Relaxed surfaces of Ag12Zn8RhAu7 (R3m)

Miller indices refer to the conventional cell with roughly a = 5.8 Å, c = 47.2 Å. A slab's termination, or an adsorbate's site, needn't be the most stable one. Unless it was free, the lattice is the bulk crystal's, which may come from another functional.

A (0001) slab (12 Ag, 7 Au, 1 Rh and 8 Zn atoms), relaxed in r2SCAN with the first 11 atoms held:
28
Lattice="5.8104 0 0 -2.9052 5.0319 0 0 0 27.6915" pbc="T T F"
Ag 0 1.679 11.486
Ag 2.905 1.677 11.493
Ag -1.451 4.193 11.486
Ag 1.451 4.193 11.486
Ag 0 0 13.868
Ag -1.447 2.519 13.871
Ag 1.447 2.519 13.871
Ag 0 5.026 13.871
Ag 1.455 0.84 16.242
Ag 4.356 0.84 16.242
Ag 2.905 3.352 16.242
Au 0 0 7.244
Au -1.451 2.517 7.251
Au 1.451 2.517 7.251
Au 0 5.031 7.251
Zn 1.453 0.839 9.355
Zn 4.358 0.839 9.355
Zn 0 3.355 9.359
Zn 2.905 3.355 9.355
Ag 0 3.355 16.296
Zn 0 1.637 18.401
Zn 2.905 1.677 18.411
Zn -1.487 4.213 18.401
Zn 1.487 4.213 18.401
Rh 0 0 20.297
Au -1.451 2.517 20.481
Au 1.451 2.517 20.481
Au 0 5.03 20.481

A (0001) slab (12 Ag, 7 Au, 1 Rh and 8 Zn atoms), relaxed in r2SCAN with the first 11 atoms held:
28
Lattice="5.8104 0 0 -2.9052 5.0319 0 0 0 27.7189" pbc="T T F"
Au 0 1.676 11.45
Au -1.454 4.194 11.45
Au 1.454 4.194 11.45
Au 2.905 0.016 13.848
Au 1.466 2.508 13.848
Au 4.344 2.508 13.848
Au 0 0 13.918
Zn 1.463 0.844 15.986
Zn 4.348 0.844 15.986
Zn 2.905 3.343 15.986
Zn 0 3.355 15.965
Ag 2.905 0.004 7.231
Ag 1.456 2.514 7.231
Ag 4.355 2.514 7.231
Ag 0 0 7.368
Zn 1.511 0.872 9.413
Zn 4.299 0.872 9.413
Zn 2.905 3.287 9.413
Zn 0 3.355 9.359
Rh 2.905 1.677 11.382
Ag 0 1.679 18.119
Ag 2.905 1.677 18.122
Ag -1.451 4.192 18.119
Ag 1.451 4.192 18.119
Ag 0 0 20.484
Ag -1.452 2.516 20.484
Ag 1.452 2.516 20.484
Ag 0 5.031 20.484

A (01-12) slab (36 Ag, 21 Au, 3 Rh and 24 Zn atoms), relaxed in r2SCAN with the first 36 atoms held:
84
Lattice="5.8104 0 0 0 16.044 0 0 0 28.8568" pbc="T T F"
Zn 1.398 4.298 11.407
Zn 4.413 4.298 11.407
Ag 0 1.972 11.802
Ag 2.905 2.047 11.815
Ag 1.458 15.523 12.121
Ag 4.352 15.523 12.121
Ag 0 13.022 12.447
Ag 2.905 13.015 12.444
Zn 1.443 10.741 12.811
Zn 4.368 10.741 12.811
Au 0 8.476 13.174
Au 2.905 8.542 13.204
Au 1.454 5.953 13.508
Au 4.357 5.953 13.508
Zn 0 3.729 13.89
Zn 2.905 3.752 13.96
Ag 1.451 1.446 14.259
Ag 4.36 1.446 14.259
Ag 0 14.995 14.59
Ag 2.905 14.994 14.584
Ag 1.451 12.489 14.906
Ag 4.359 12.489 14.906
Zn 0 10.193 15.272
Zn 2.905 10.211 15.288
Au 1.466 7.945 15.657
Au 4.344 7.945 15.657
Au 0 5.426 15.969
Rh 2.905 5.351 15.952
Zn 1.507 3.246 16.327
Zn 4.303 3.246 16.327
Ag 2.905 0.919 16.722
Ag 0 0.995 16.736
Ag 1.447 14.471 17.041
Ag 4.363 14.471 17.041
Ag 0 11.963 17.365
Ag 2.905 11.97 17.367
Ag 1.453 0.315 7.362
Ag 4.357 0.315 7.362
Ag 2.905 13.903 7.546
Ag 0 13.9 7.554
Zn 1.461 11.649 7.78
Zn 4.35 11.649 7.78
Au 2.905 9.49 8.147
Au 0 9.523 8.178
Au 1.45 7.019 8.618
Au 4.36 7.019 8.618
Zn 2.905 4.812 8.749
Zn 0 4.835 9.034
Ag 1.458 2.566 9.218
Ag 4.352 2.566 9.218
Ag 0 0.022 9.722
Ag 2.905 0.027 9.734
Ag 1.453 13.489 10.005
Ag 4.357 13.489 10.005
Zn 2.905 11.201 10.343
Zn 0 11.218 10.355
Au 1.441 9 10.749
Au 4.37 9 10.749
Rh 0 6.416 11.079
Au 2.905 6.466 11.071
Zn 1.462 9.699 17.699
Zn 4.349 9.699 17.699
Au 0 7.538 18.147
Au 2.905 7.485 18.102
Au 1.479 4.954 18.373
Au 4.331 4.954 18.373
Zn 0 2.728 18.852
Zn 2.905 2.725 18.853
Ag 1.46 0.389 19.124
Ag 4.35 0.389 19.124
Ag 0 13.913 19.556
Ag 2.905 13.912 19.564
Ag 1.451 11.338 19.861
Ag 4.359 11.338 19.861
Zn 0 9.113 20.443
Zn 2.905 9.106 20.413
Rh 0 4.449 20.677
Au 1.441 6.915 20.657
Au 4.369 6.915 20.657
Au 2.905 4.479 20.937
Zn 1.353 2.477 21.442
Zn 4.458 2.477 21.442
Ag 0 0.154 21.49
Ag 2.905 0.308 21.512

A (01-15) slab (36 Ag, 21 Au, 3 Rh and 24 Zn atoms), relaxed in r2SCAN with the first 32 atoms held:
84
Lattice="5.8104 0 0 2.9052 17.7902 0 0 0 27.3303" pbc="T T F"
Ag 4.357 12.923 11.255
Ag 7.264 12.923 11.255
Ag 2.905 15.419 11.645
Ag 5.81 15.42 11.638
Ag 1.451 0.119 12.016
Ag 4.36 0.119 12.016
Zn 5.81 2.414 12.293
Zn 2.905 2.417 12.366
Au 1.454 4.657 12.541
Au 4.357 4.657 12.541
Au 5.81 7.174 12.918
Au 2.905 7.229 12.965
Zn 4.368 9.451 13.195
Zn 7.253 9.451 13.195
Ag 2.905 11.738 13.472
Ag 5.81 11.744 13.477
Ag 4.352 14.238 13.855
Ag 7.268 14.238 13.855
Ag 5.81 16.721 14.238
Ag 2.905 16.79 14.272
Zn 1.507 1.275 14.502
Zn 4.303 1.275 14.502
Rh 2.905 3.403 14.724
Au 5.81 3.47 14.761
Au 1.466 5.977 15.158
Au 4.344 5.977 15.158
Zn 5.81 8.244 15.409
Zn 2.905 8.257 15.429
Ag 4.359 10.551 15.693
Ag 7.262 10.551 15.693
Ag 2.905 13.048 16.075
Ag 5.81 13.047 16.082
Ag 2.905 0.184 7.405
Ag 5.81 0.18 7.37
Ag 1.46 2.686 7.583
Ag 4.35 2.686 7.583
Zn 2.905 4.973 7.646
Zn 5.81 4.912 7.923
Au 1.449 7.114 8.131
Au 4.361 7.114 8.131
Au 2.905 9.61 8.361
Au 5.81 9.641 8.406
Zn 4.342 11.79 8.623
Zn 7.278 11.79 8.623
Ag 2.905 14.049 9.004
Ag 5.81 14.04 9.009
Ag 4.357 16.528 9.378
Ag 7.264 16.528 9.378
Ag 5.81 1.345 9.846
Ag 2.905 1.439 9.875
Zn 1.403 3.71 10.074
Zn 4.408 3.71 10.074
Rh 5.81 5.83 10.341
Au 2.905 5.882 10.344
Au 1.44 8.398 10.737
Au 4.37 8.398 10.737
Zn 2.905 10.626 10.95
Zn 5.81 10.638 10.964
Ag 4.365 15.561 16.442
Ag 7.256 15.561 16.442
Zn 5.81 0.078 16.706
Zn 2.905 0.068 16.768
Au 1.478 2.339 16.948
Au 4.332 2.339 16.948
Au 2.905 4.874 17.424
Au 5.81 4.91 17.488
Zn 1.449 7.148 17.505
Zn 4.361 7.148 17.505
Ag 2.905 9.398 18.066
Ag 5.81 9.403 18.067
Ag 4.361 11.906 18.283
Ag 7.26 11.906 18.283
Ag 2.905 14.39 18.663
Ag 5.81 14.457 18.681
Rh 5.81 1.034 18.975
Zn 4.272 16.698 19.085
Zn 7.348 16.698 19.085
Au 2.905 0.984 19.259
Au 1.439 3.391 19.661
Au 4.371 3.391 19.661
Ag 1.455 7.705 20.025
Ag 4.355 7.705 20.025
Zn 2.905 5.483 20.187
Zn 5.81 5.488 20.211

A (10-11) slab (36 Ag, 21 Au, 3 Rh and 24 Zn atoms), relaxed in r2SCAN with the first 40 atoms held:
84
Lattice="5.8104 0 0 -2.9052 15.7788 0 0 0 29.7402" pbc="T T F"
Zn 1.398 4.627 11.433
Zn 4.413 4.627 11.433
Au 0 9.149 11.808
Au 2.905 9.22 11.817
Ag -1.451 13.501 12.203
Ag 1.451 13.501 12.203
Ag 0 2.54 12.533
Ag 2.905 2.616 12.523
Au 1.454 6.855 12.913
Au 4.357 6.855 12.913
Zn 0 11.434 13.267
Zn 2.905 11.456 13.276
Ag 1.458 0.272 13.614
Ag 4.352 0.272 13.614
Zn 0 4.862 13.97
Zn 2.905 4.905 14.029
Au -1.466 9.419 14.334
Au 1.466 9.419 14.334
Ag 0 13.768 14.703
Ag 2.905 13.776 14.704
Ag 1.451 2.807 15.032
Ag 4.36 2.807 15.032
Rh 2.905 7.046 15.423
Au 0 7.123 15.416
Zn -1.463 11.722 15.761
Zn 1.463 11.722 15.761
Ag 0 0.54 16.125
Ag 2.905 0.537 16.119
Zn 1.507 5.162 16.436
Zn 4.303 5.162 16.436
Au 2.905 9.683 16.812
Au 0 9.755 16.82
Ag -1.454 14.036 17.207
Ag 1.454 14.036 17.207
Ag 2.905 3.075 17.537
Ag 0 3.151 17.526
Au 1.452 7.39 17.916
Au 4.359 7.39 17.916
Zn 0 11.991 18.28
Zn 2.905 11.969 18.271
Ag -1.454 12.77 7.388
Ag 1.454 12.77 7.388
Zn 0 10.65 8.017
Zn 2.905 10.645 8.044
Au 1.471 6.169 8.107
Au 4.339 6.169 8.107
Zn 2.905 4.061 8.575
Ag -1.452 15.41 8.681
Ag 1.452 15.41 8.681
Zn 0 4.286 9.082
Au -1.433 8.824 9.169
Au 1.433 8.824 9.169
Ag 0 13.183 9.761
Ag 2.905 13.18 9.765
Ag 1.466 2.245 9.906
Ag 4.345 2.245 9.906
Rh 0 6.553 10.478
Au 2.905 6.658 10.488
Zn -1.437 11.125 10.757
Zn 1.437 11.125 10.757
Ag 0 0.044 11.118
Ag 2.905 0.044 11.131
Ag 1.449 0.739 18.621
Ag 4.361 0.739 18.621
Zn 0 5.482 19.08
Zn 2.905 5.491 19.069
Au -1.452 9.961 19.29
Au 1.452 9.961 19.29
Ag 0 14.279 19.856
Ag 2.905 14.263 19.851
Ag 1.459 3.362 19.957
Ag 4.351 3.362 19.957
Rh 0 7.689 20.342
Au 2.905 7.756 20.594
Ag 0 1.138 21.047
Zn -1.411 12.353 21.029
Zn 1.411 12.353 21.029
Ag 2.905 1.15 21.06
Zn 1.336 6.053 21.686
Zn 4.475 6.053 21.686
Au 0 10.231 21.714
Au 2.905 10.383 21.746
Ag 0 3.811 22.308
Ag 2.905 3.979 22.276
